Relaxed structures from a DFT study of these cases:
- tetrakis(dimethylamido)hafnium adsorbed on a full inhibitor layer of trimethylamine (bound by NMe3 → C3H8N* + ½ H2; 3.2 per nm²) on bare Ru(0001)
- the reaction Hf(NMe2)4 → C8H23HfN4* + H* (by C-H scission; Hf(NMe2)4 = tetrakis(dimethylamido)hafnium) at a full inhibitor layer of trimethylamine (bound by NMe3 → C3H8N* + ½ H2; 3.2 per nm²) on bare Ru(0001)
- the reaction [C3H8N]* + Hf(NMe2)4 → NMe2* + [C3H8N]Hf(NMe2)3* (Hf(NMe2)4 = tetrakis(dimethylamido)hafnium) at a full inhibitor layer of trimethylamine (bound by NMe3 → C3H8N* + ½ H2; 3.2 per nm²) on bare Ru(0001)
- tetrakis(dimethylamido)hafnium adsorbed on a full inhibitor layer of trimethylamine (bound by NMe3 → C3H8N* + ½ H2; 3.2 per nm²), less one molecule per cell, on bare Ru(0001)
- the reaction Hf(NMe2)4 → Hf(NMe2)3* + NMe2* (Hf(NMe2)4 = tetrakis(dimethylamido)hafnium) at a full inhibitor layer of trimethylamine (bound by NMe3 → C3H8N* + ½ H2; 3.2 per nm²), less one molecule per cell, on bare Ru(0001)
- the reaction Hf(NMe2)4 → C8H23HfN4* + H* (by C-H scission; Hf(NMe2)4 = tetrakis(dimethylamido)hafnium) at a full inhibitor layer of trimethylamine (bound by NMe3 → C3H8N* + ½ H2; 3.2 per nm²), less one molecule per cell, on bare Ru(0001)
- the reaction [C3H8N]* + Hf(NMe2)4 → NMe2* + [C3H8N]Hf(NMe2)3* (Hf(NMe2)4 = tetrakis(dimethylamido)hafnium) at a full inhibitor layer of trimethylamine (bound by NMe3 → C3H8N* + ½ H2; 3.2 per nm²), less one molecule per cell, on bare Ru(0001)

They can include metastable forms and reference structures, such as a clean host or a free molecule. Learned potentials proposed many of the starting structures, and made any amorphous part.

A slab (C23H64HfN9Ru100), relaxed in r2SCAN+rVV10 with the first 50 atoms held:
197
Lattice="13.485 0 0 -6.7425 11.6784 0 0 0 30" pbc="T T F"
Ru 0 1.557 6
Ru 2.697 1.557 6
Ru 5.394 1.557 6
Ru 8.091 1.557 6
Ru 10.788 1.557 6
Ru -1.349 3.893 6
Ru 1.348 3.893 6
Ru 4.045 3.893 6
Ru 6.742 3.893 6
Ru 9.439 3.893 6
Ru -2.697 6.229 6
Ru 0 6.229 6
Ru 2.697 6.229 6
Ru 5.394 6.229 6
Ru 8.091 6.229 6
Ru -4.046 8.564 6
Ru -1.349 8.564 6
Ru 1.348 8.564 6
Ru 4.045 8.564 6
Ru 6.742 8.564 6
Ru -5.394 10.9 6
Ru -2.697 10.9 6
Ru 0 10.9 6
Ru 2.697 10.9 6
Ru 5.394 10.9 6
Ru 1.348 0.779 8.126
Ru 4.045 0.779 8.126
Ru 6.742 0.779 8.126
Ru 9.439 0.779 8.126
Ru 12.136 0.779 8.126
Ru 0 3.114 8.126
Ru 2.697 3.114 8.126
Ru 5.394 3.114 8.126
Ru 8.091 3.114 8.126
Ru 10.788 3.114 8.126
Ru -1.349 5.45 8.126
Ru 1.348 5.45 8.126
Ru 4.045 5.45 8.126
Ru 6.742 5.45 8.126
Ru 9.439 5.45 8.126
Ru -2.697 7.786 8.126
Ru 0 7.786 8.126
Ru 2.697 7.786 8.126
Ru 5.394 7.786 8.126
Ru 8.091 7.786 8.126
Ru -4.046 10.121 8.126
Ru -1.349 10.121 8.126
Ru 1.348 10.121 8.126
Ru 4.045 10.121 8.126
Ru 6.742 10.121 8.126
Ru -0.013 1.557 10.237
Ru 5.398 1.559 10.242
Ru 8.098 1.568 10.239
Ru 10.78 1.559 10.242
Ru 4.041 3.881 10.247
Ru 6.747 3.895 10.229
Ru 9.437 3.897 10.246
Ru -2.698 6.237 10.244
Ru 8.092 6.221 10.246
Ru 1.357 8.546 10.242
Ru -4.038 8.564 10.244
Ru -1.34 8.561 10.241
Ru 4.048 8.555 10.243
Ru -5.396 10.888 10.24
Ru 5.394 10.906 10.248
Ru 2.701 1.563 10.255
Ru -1.353 3.887 10.257
Ru 1.351 3.881 10.258
Ru -0.002 6.236 10.258
Ru 2.698 6.232 10.251
Ru 5.391 6.237 10.257
Ru 6.731 8.56 10.266
Ru -2.695 10.887 10.255
Ru -0.005 10.906 10.264
Ru 2.705 10.911 10.26
Ru 4.055 0.731 12.277
Ru 1.326 0.788 12.294
Ru 6.75 0.799 12.32
Ru 8.06 3.086 12.334
Ru 10.83 3.113 12.28
Ru -0.025 3.163 12.294
Ru 5.349 3.182 12.324
Ru -1.326 5.426 12.279
Ru 1.328 5.428 12.278
Ru 4.046 5.446 12.332
Ru 9.45 5.423 12.347
Ru 6.741 5.469 12.275
Ru 5.368 7.76 12.3
Ru 8.097 7.788 12.309
Ru -1.391 10.132 12.29
Ru 1.347 10.094 12.287
Ru 4.062 10.127 12.273
Ru 6.725 10.104 12.332
Ru -4.007 10.151 12.281
Ru 9.457 0.78 12.362
Ru 12.207 0.783 12.359
Ru 2.693 3.085 12.363
Ru -2.776 7.794 12.36
Ru -0.015 7.765 12.358
Ru 2.68 7.83 12.381
C -0.143 0.419 14.149
C 7.761 2.026 14.147
C -3.939 7.433 14.139
C 1.809 8.704 14.131
H 1.559 9.822 14.145
H 0.955 0.749 14.198
H 6.91 1.254 14.202
C 4.545 3.868 14.19
H 8.441 7.74 14.198
H 4.199 4.949 14.274
H 4.504 1.265 14.44
N 8.98 1.272 14.546
N 3.347 3.041 14.505
H 10.172 2.997 14.46
N 9.56 5.995 14.518
N 0.543 8.02 14.509
N 6.617 10.651 14.492
H -1.843 6.019 14.603
H 1.615 6.267 14.647
H 4.524 10.607 14.55
H -0.615 9.757 14.787
H -4.8 10.506 14.84
H 7.444 2.717 14.946
H 7.488 5.864 14.854
H -3.523 8.059 14.948
H -0.56 1.018 14.977
H 5.295 3.809 15
H 2.537 8.667 14.961
C 3.758 1.757 15.083
C 9.971 2.163 15.147
H 2.102 4.617 15.073
H 2.893 1.108 15.203
C -2.682 5.7 15.231
C 0.882 6.808 15.25
H 5.334 9.171 15.241
C 5.375 10.256 15.154
H 1.083 11.326 15.189
H 10.894 1.618 15.336
C -0.341 8.85 15.338
H -2.593 4.636 15.434
C 8.424 5.621 15.368
H 0.005 6.185 15.414
C -5.74 10.29 15.36
C 8.658 0.246 15.548
C 2.427 3.661 15.464
H 1.549 3.023 15.583
H 8.453 4.548 15.553
H -1.252 8.294 15.558
H 7.701 9.225 15.585
H 5.122 6.855 15.663
H 2.779 11.283 15.725
H 4.226 1.932 16.064
H 9.584 2.58 16.092
H -2.653 6.26 16.18
H 1.342 7.072 16.214
H 5.31 10.719 16.153
H 8.469 6.161 16.326
H 0.164 9.121 16.278
H -5.787 10.863 16.299
H 2.925 3.794 16.437
H 3.684 6.104 16.358
H 8.367 0.728 16.493
C 4.457 6.856 16.543
H 3.957 7.839 16.573
H 6.252 2.169 16.949
H 6.756 3.866 17.022
H 6.908 7.647 17.232
C 6.468 3.006 17.631
N 5.169 6.579 17.776
H 0.778 4.193 17.984
C 6.171 7.585 18.046
H 5.725 8.588 18.148
H 7.341 2.707 18.235
H 1.113 6.607 18.38
N 5.336 3.341 18.456
H 4.494 1.399 18.642
H 1.943 3.042 18.65
C 1.454 4.002 18.832
N 2.43 5.055 18.98
Hf 4.471 5.1 18.987
H 6.705 7.361 18.972
C 1.804 6.345 19.196
H 2.557 7.142 19.247
C 4.885 2.222 19.26
H 0.826 3.897 19.73
H 5.692 1.813 19.887
H 4.076 2.529 19.937
H 1.228 6.374 20.134
H 7.031 4.698 20.44
N 5.144 5.527 20.86
C 6.493 5.184 21.261
H 7.068 6.075 21.556
H 3.391 6.393 21.624
C 4.411 6.158 21.934
H 6.503 4.494 22.119
H 4.89 7.094 22.258
H 4.346 5.506 22.819

A slab (C23H64HfN9Ru100), relaxed in r2SCAN+rVV10 with the first 50 atoms held:
197
Lattice="13.485 0 0 -6.7425 11.6784 0 0 0 30" pbc="T T F"
Ru 0 1.557 6
Ru 2.697 1.557 6
Ru 5.394 1.557 6
Ru 8.091 1.557 6
Ru 10.788 1.557 6
Ru -1.349 3.893 6
Ru 1.348 3.893 6
Ru 4.045 3.893 6
Ru 6.742 3.893 6
Ru 9.439 3.893 6
Ru -2.697 6.229 6
Ru 0 6.229 6
Ru 2.697 6.229 6
Ru 5.394 6.229 6
Ru 8.091 6.229 6
Ru -4.046 8.564 6
Ru -1.349 8.564 6
Ru 1.348 8.564 6
Ru 4.045 8.564 6
Ru 6.742 8.564 6
Ru -5.394 10.9 6
Ru -2.697 10.9 6
Ru 0 10.9 6
Ru 2.697 10.9 6
Ru 5.394 10.9 6
Ru 1.348 0.779 8.126
Ru 4.045 0.779 8.126
Ru 6.742 0.779 8.126
Ru 9.439 0.779 8.126
Ru 12.136 0.779 8.126
Ru 0 3.114 8.126
Ru 2.697 3.114 8.126
Ru 5.394 3.114 8.126
Ru 8.091 3.114 8.126
Ru 10.788 3.114 8.126
Ru -1.349 5.45 8.126
Ru 1.348 5.45 8.126
Ru 4.045 5.45 8.126
Ru 6.742 5.45 8.126
Ru 9.439 5.45 8.126
Ru -2.697 7.786 8.126
Ru 0 7.786 8.126
Ru 2.697 7.786 8.126
Ru 5.394 7.786 8.126
Ru 8.091 7.786 8.126
Ru -4.046 10.121 8.126
Ru -1.349 10.121 8.126
Ru 1.348 10.121 8.126
Ru 4.045 10.121 8.126
Ru 6.742 10.121 8.126
Ru -0.012 1.554 10.238
Ru 5.396 1.555 10.239
Ru 8.097 1.565 10.24
Ru 10.783 1.557 10.241
Ru 4.042 3.883 10.244
Ru 6.747 3.893 10.227
Ru 9.438 3.895 10.244
Ru -2.697 6.236 10.244
Ru 8.093 6.219 10.244
Ru -4.038 8.564 10.242
Ru -1.341 8.562 10.239
Ru 1.342 8.572 10.243
Ru 4.054 8.561 10.249
Ru -5.396 10.885 10.241
Ru 5.395 10.906 10.248
Ru 2.7 1.562 10.256
Ru -1.353 3.888 10.257
Ru 1.351 3.885 10.257
Ru -0.004 6.237 10.262
Ru 2.698 6.226 10.266
Ru 5.393 6.236 10.252
Ru 6.731 8.558 10.265
Ru -2.699 10.89 10.256
Ru 0.001 10.904 10.256
Ru 2.694 10.908 10.258
Ru 4.054 0.733 12.276
Ru 1.329 0.786 12.296
Ru 6.755 0.791 12.319
Ru 8.057 3.087 12.327
Ru 10.829 3.112 12.28
Ru -0.026 3.159 12.293
Ru 5.351 3.168 12.318
Ru -1.322 5.424 12.284
Ru 1.323 5.425 12.284
Ru 4.059 5.433 12.332
Ru 9.451 5.422 12.347
Ru 6.746 5.465 12.273
Ru 2.692 7.798 12.32
Ru 5.386 7.76 12.298
Ru 8.1 7.788 12.305
Ru -1.386 10.131 12.287
Ru 1.371 10.057 12.349
Ru 4.061 10.125 12.274
Ru 6.721 10.101 12.336
Ru -4.006 10.151 12.283
Ru 9.454 0.775 12.363
Ru 12.21 0.782 12.359
Ru 2.691 3.089 12.357
Ru -2.775 7.792 12.355
Ru -0.026 7.774 12.36
C 7.753 2.032 14.136
C -3.939 7.441 14.131
C 1.683 8.906 14.135
C -0.148 0.411 14.153
H 0.951 0.731 14.204
H 6.914 1.244 14.193
C 4.546 3.887 14.171
H 8.437 7.746 14.182
H 2.497 8.074 14.166
H 4.241 4.984 14.255
H 4.413 1.289 14.517
N 8.984 1.302 14.534
N 3.323 3.103 14.496
H 10.138 3.052 14.451
N 9.559 6.006 14.517
N 0.428 8.204 14.517
H 4.505 10.611 14.543
N 6.6 10.642 14.496
H -1.842 6.008 14.606
H -0.686 9.996 14.582
H 7.486 5.86 14.828
H 7.422 2.714 14.939
H 2.153 4.764 14.948
H 1.391 6.405 14.913
H -3.541 8.069 14.947
H -4.82 10.483 14.858
H -0.563 1.013 14.981
H 5.299 3.808 14.975
H 2.058 9.501 14.981
C 3.694 1.839 15.142
C 9.96 2.209 15.134
H 1.173 11.29 15.114
C -2.688 5.716 15.239
C -0.501 9.109 15.202
H 5.302 9.173 15.249
C 5.351 10.258 15.153
H 2.807 1.227 15.299
H 10.896 1.682 15.314
C 2.386 3.797 15.387
C 8.416 5.642 15.364
C 0.716 7.088 15.423
H -1.444 8.594 15.379
C -5.765 10.274 15.371
C 8.669 0.273 15.53
H 1.46 3.221 15.454
H -2.609 4.657 15.471
H 8.455 4.576 15.581
H 7.666 9.208 15.598
H -0.199 6.56 15.685
H 2.823 11.381 15.775
H 5.359 6.853 15.949
H 4.173 2.049 16.112
H 9.57 2.612 16.084
H 5.283 10.728 16.149
H -2.656 6.299 16.173
H -0.07 9.434 16.163
H 8.44 6.21 16.308
H 1.195 7.467 16.338
H -5.814 10.848 16.309
H 8.285 0.747 16.445
H 2.822 3.925 16.39
H 3.976 5.839 16.369
H 3.805 7.597 16.367
C 4.491 6.772 16.624
H 6.534 4.379 16.95
H 6.485 2.611 17.031
C 6.64 3.527 17.624
H 0.916 5.194 17.636
H 6.411 8.219 17.801
H 7.686 3.506 17.978
N 4.868 6.791 18.023
H 1.525 2.839 18.072
H 4.832 8.896 18.224
C 5.5 8.036 18.393
H 1.771 6.475 18.514
C 1.404 5.447 18.591
N 5.702 3.624 18.714
N 2.488 4.538 18.896
C 2.021 3.171 18.998
H 5.546 1.545 19.1
Hf 4.419 5.152 19.141
H 2.855 2.489 19.184
H 0.626 5.427 19.369
H 5.775 8.028 19.449
C 5.794 2.49 19.609
H 1.294 3.051 19.815
H 6.808 2.38 20.026
H 5.106 2.602 20.454
H 6.75 5.587 20.815
N 4.666 5.617 21.102
C 6.016 5.753 21.611
H 2.669 5.69 21.724
H 6.198 6.755 22.026
C 3.674 5.799 22.137
H 6.227 5.025 22.41
H 3.747 6.796 22.597
H 3.788 5.061 22.946

A slab (C15H40N5Ru100), relaxed in r2SCAN+rVV10 with the first 50 atoms held:
160
Lattice="13.485 0 0 -6.7425 11.6784 0 0 0 25" pbc="T T F"
Ru 0 1.557 6
Ru 2.697 1.557 6
Ru 5.394 1.557 6
Ru 8.091 1.557 6
Ru 10.788 1.557 6
Ru -1.349 3.893 6
Ru 1.348 3.893 6
Ru 4.045 3.893 6
Ru 6.742 3.893 6
Ru 9.439 3.893 6
Ru -2.697 6.229 6
Ru 0 6.229 6
Ru 2.697 6.229 6
Ru 5.394 6.229 6
Ru 8.091 6.229 6
Ru -4.046 8.564 6
Ru -1.349 8.564 6
Ru 1.348 8.564 6
Ru 4.045 8.564 6
Ru 6.742 8.564 6
Ru -5.394 10.9 6
Ru -2.697 10.9 6
Ru 0 10.9 6
Ru 2.697 10.9 6
Ru 5.394 10.9 6
Ru 1.348 0.779 8.126
Ru 4.045 0.779 8.126
Ru 6.742 0.779 8.126
Ru 9.439 0.779 8.126
Ru 12.136 0.779 8.126
Ru 0 3.114 8.126
Ru 2.697 3.114 8.126
Ru 5.394 3.114 8.126
Ru 8.091 3.114 8.126
Ru 10.788 3.114 8.126
Ru -1.349 5.45 8.126
Ru 1.348 5.45 8.126
Ru 4.045 5.45 8.126
Ru 6.742 5.45 8.126
Ru 9.439 5.45 8.126
Ru -2.697 7.786 8.126
Ru 0 7.786 8.126
Ru 2.697 7.786 8.126
Ru 5.394 7.786 8.126
Ru 8.091 7.786 8.126
Ru -4.046 10.121 8.126
Ru -1.349 10.121 8.126
Ru 1.348 10.121 8.126
Ru 4.045 10.121 8.126
Ru 6.742 10.121 8.126
Ru -0.012 1.554 10.238
Ru 5.396 1.554 10.239
Ru 8.097 1.565 10.24
Ru 10.783 1.557 10.241
Ru 4.041 3.883 10.246
Ru 6.747 3.893 10.227
Ru 9.438 3.895 10.246
Ru -2.697 6.235 10.245
Ru 8.094 6.219 10.244
Ru -4.037 8.564 10.242
Ru -1.341 8.563 10.238
Ru 1.342 8.572 10.244
Ru 4.055 8.561 10.248
Ru -5.395 10.886 10.241
Ru 5.395 10.906 10.248
Ru 2.7 1.564 10.259
Ru -1.353 3.887 10.257
Ru 1.352 3.886 10.259
Ru -0.004 6.237 10.261
Ru 2.698 6.225 10.266
Ru 5.393 6.236 10.251
Ru 6.731 8.559 10.263
Ru -2.699 10.891 10.256
Ru 0.001 10.903 10.256
Ru 2.694 10.907 10.258
Ru 4.054 0.733 12.277
Ru 1.329 0.787 12.298
Ru 6.756 0.789 12.317
Ru 8.056 3.085 12.329
Ru 10.829 3.111 12.28
Ru -0.025 3.158 12.293
Ru 5.353 3.169 12.315
Ru -1.323 5.424 12.285
Ru 1.323 5.425 12.284
Ru 4.059 5.433 12.331
Ru 9.447 5.42 12.348
Ru 6.746 5.465 12.271
Ru 2.693 7.799 12.319
Ru 5.387 7.76 12.295
Ru 8.101 7.789 12.303
Ru -1.386 10.13 12.287
Ru 4.061 10.125 12.273
Ru 6.722 10.1 12.335
Ru -4.005 10.151 12.283
Ru 9.453 0.774 12.362
Ru 12.209 0.78 12.359
Ru 2.691 3.096 12.366
Ru -2.774 7.789 12.355
Ru -0.028 7.772 12.358
Ru 1.369 10.056 12.35
C 7.748 2.032 14.14
C -3.945 7.438 14.128
C 1.683 8.894 14.134
C -0.155 0.402 14.154
H 0.942 0.729 14.208
H 6.912 1.24 14.19
C 4.578 3.887 14.175
H 8.434 7.756 14.179
H 2.503 8.07 14.168
H 4.28 4.985 14.263
H 10.135 3.05 14.45
H 4.407 1.276 14.483
N 8.98 1.301 14.533
N 3.354 3.113 14.517
N 9.537 6.005 14.522
N 0.431 8.185 14.516
H 4.507 10.585 14.547
N 6.602 10.632 14.496
H -1.865 5.984 14.624
H -0.691 9.969 14.603
H 7.46 5.903 14.825
H 1.388 6.376 14.86
H -3.541 8.067 14.94
H -4.817 10.486 14.853
H -0.576 0.999 14.982
H 7.414 2.704 14.951
H 5.339 3.805 14.972
H 2.204 4.777 14.996
H 2.051 9.496 14.977
C 3.719 1.836 15.136
C 9.956 2.207 15.134
H 1.174 11.284 15.107
C -0.494 9.08 15.217
H 5.313 9.151 15.247
C 5.356 10.237 15.155
H 2.827 1.239 15.316
H 10.892 1.68 15.315
C -2.717 5.708 15.254
C 2.464 3.822 15.443
C 8.382 5.664 15.365
C 0.724 7.051 15.397
H -1.432 8.558 15.399
C -5.758 10.274 15.37
C 8.667 0.268 15.526
H -2.653 4.652 15.499
H 1.549 3.244 15.586
H 8.393 4.598 15.587
H 7.68 9.21 15.603
H -0.19 6.52 15.656
H 2.822 11.379 15.772
H 4.24 2.02 16.089
H 9.566 2.612 16.082
H -2.684 6.301 16.183
H -0.056 9.401 16.175
H 5.286 10.706 16.15
H 8.417 6.237 16.304
H 1.218 7.404 16.315
H -5.807 10.854 16.304
H 8.278 0.739 16.441
H 2.965 3.983 16.409

A slab (C23H64HfN9Ru100), relaxed in r2SCAN+rVV10 with the first 50 atoms held:
197
Lattice="13.485 0 0 -6.7425 11.6784 0 0 0 30" pbc="T T F"
Ru 0 1.557 6
Ru 2.697 1.557 6
Ru 5.394 1.557 6
Ru 8.091 1.557 6
Ru 10.788 1.557 6
Ru -1.349 3.893 6
Ru 1.348 3.893 6
Ru 4.045 3.893 6
Ru 6.742 3.893 6
Ru 9.439 3.893 6
Ru -2.697 6.229 6
Ru 0 6.229 6
Ru 2.697 6.229 6
Ru 5.394 6.229 6
Ru 8.091 6.229 6
Ru -4.046 8.564 6
Ru -1.349 8.564 6
Ru 1.348 8.564 6
Ru 4.045 8.564 6
Ru 6.742 8.564 6
Ru -5.394 10.9 6
Ru -2.697 10.9 6
Ru 0 10.9 6
Ru 2.697 10.9 6
Ru 5.394 10.9 6
Ru 1.348 0.779 8.126
Ru 4.045 0.779 8.126
Ru 6.742 0.779 8.126
Ru 9.439 0.779 8.126
Ru 12.136 0.779 8.126
Ru 0 3.114 8.126
Ru 2.697 3.114 8.126
Ru 5.394 3.114 8.126
Ru 8.091 3.114 8.126
Ru 10.788 3.114 8.126
Ru -1.349 5.45 8.126
Ru 1.348 5.45 8.126
Ru 4.045 5.45 8.126
Ru 6.742 5.45 8.126
Ru 9.439 5.45 8.126
Ru -2.697 7.786 8.126
Ru 0 7.786 8.126
Ru 2.697 7.786 8.126
Ru 5.394 7.786 8.126
Ru 8.091 7.786 8.126
Ru -4.046 10.121 8.126
Ru -1.349 10.121 8.126
Ru 1.348 10.121 8.126
Ru 4.045 10.121 8.126
Ru 6.742 10.121 8.126
Ru 0.017 1.559 10.226
Ru 2.7 1.558 10.22
Ru 5.402 1.554 10.235
Ru 8.098 1.568 10.245
Ru 1.349 3.886 10.244
Ru 4.048 3.883 10.239
Ru 9.441 3.893 10.246
Ru -2.697 6.234 10.239
Ru 8.097 6.22 10.246
Ru -1.34 8.565 10.233
Ru 1.339 8.572 10.245
Ru 4.05 8.575 10.24
Ru -5.397 10.897 10.246
Ru 5.39 10.883 10.236
Ru 10.778 1.554 10.258
Ru -1.35 3.884 10.25
Ru 6.756 3.898 10.251
Ru -0.003 6.235 10.257
Ru 2.705 6.228 10.258
Ru 5.383 6.247 10.263
Ru -4.036 8.558 10.252
Ru 6.721 8.555 10.289
Ru -2.698 10.891 10.254
Ru 0 10.907 10.254
Ru 2.694 10.906 10.254
Ru 4.038 0.738 12.266
Ru 1.292 0.773 12.326
Ru 6.751 0.786 12.319
Ru 12.171 0.81 12.289
Ru 2.679 3.075 12.338
Ru 5.353 3.138 12.301
Ru 8.072 3.074 12.346
Ru 10.818 3.11 12.269
Ru -0.01 3.157 12.28
Ru -1.322 5.417 12.276
Ru 1.336 5.426 12.273
Ru 4.013 5.396 12.304
Ru 6.738 5.454 12.29
Ru -2.753 7.793 12.348
Ru -0.026 7.774 12.349
Ru 2.651 7.788 12.322
Ru 8.128 7.799 12.273
Ru -4.009 10.144 12.278
Ru -1.385 10.128 12.283
Ru 1.355 10.06 12.35
Ru 6.746 10.127 12.342
Ru 4.059 10.157 12.304
Ru 9.444 0.752 12.364
Ru 9.478 5.411 12.354
Ru 5.423 7.735 12.488
H 4.278 8.694 13.384
C 0.194 0.499 14.123
C 1.607 8.899 14.136
H 12.595 0.88 14.16
H 6.918 1.275 14.216
C 7.777 2.034 14.166
C 4.553 3.76 14.164
H 4.255 4.847 14.213
C -3.711 7.353 14.21
H 2.378 8.042 14.158
H 6.301 5.99 14.274
H 8.703 7.646 14.295
H 4.365 1.171 14.42
H -1.56 6.003 14.405
N 8.988 1.261 14.548
N 3.31 3.009 14.474
H 10.213 2.958 14.498
N 9.826 5.903 14.524
C 6.059 7.093 14.468
N 6.851 10.746 14.502
H 7.024 7.588 14.579
N 0.357 8.221 14.557
H -0.739 10.024 14.594
H -4.542 10.508 14.578
H 4.79 10.853 14.829
H 0.613 1.098 14.951
H 7.477 2.727 14.974
H 5.291 3.67 14.983
H 2.192 4.691 14.997
H 1.211 6.357 14.951
H -3.244 7.944 15.017
H 2.022 9.49 14.965
C 3.649 1.712 15.064
C -2.339 5.587 15.065
H 1.127 11.273 15.1
H 2.752 1.114 15.196
C 9.997 2.114 15.166
H -2.193 4.515 15.17
H 7.835 5.678 15.17
H 3.465 6.799 15.179
C -0.539 9.157 15.239
C -5.423 10.333 15.212
H 10.91 1.546 15.34
H 1.452 3.149 15.435
C 2.395 3.698 15.393
C 5.683 10.504 15.358
C 8.651 0.219 15.521
C 8.838 5.48 15.526
C 0.663 7.129 15.491
H -1.479 8.662 15.474
H 7.998 9.28 15.477
H 5.566 9.433 15.528
H 8.936 4.412 15.7
H 2.79 11.292 15.732
N 5.451 7.207 15.764
H -0.251 6.702 15.892
H 4.147 1.867 16.035
H 4.262 5.462 16.03
C 4.174 6.55 15.978
H 9.627 2.507 16.127
H -2.23 6.07 16.051
H -5.312 10.916 16.137
H -0.072 9.514 16.171
H 1.271 7.51 16.324
H 5.792 11.043 16.312
H 2.831 3.768 16.4
H 8.299 0.68 16.456
H 9.01 6.012 16.472
H 3.338 9.217 16.835
H 3.718 6.869 16.931
H 6.066 4.707 17.003
H -4.001 9.163 17.486
Hf 5.909 7.745 17.689
H 8.964 7.505 17.834
C 3.253 9.344 17.919
C 6.391 4.676 18.046
H 7.383 4.196 18.066
H 3.212 10.426 18.123
C -4.612 8.542 18.164
H 2.281 8.923 18.226
N 7.488 8.957 18.186
H -5.533 11.029 18.247
H 5.704 4.015 18.597
N 6.441 6.007 18.612
N 4.362 8.718 18.6
C 7.362 10.27 18.785
H 6.321 10.597 18.791
H -4.155 8.614 19.164
H -5.757 10.272 19.825
H 7.928 5.498 20.025
C 6.942 5.984 19.971
C 4.256 8.859 20.035
H 4.233 9.918 20.338
H 7.058 7 20.358
H 3.343 8.387 20.428
H 5.11 8.394 20.536
H 6.272 5.437 20.651
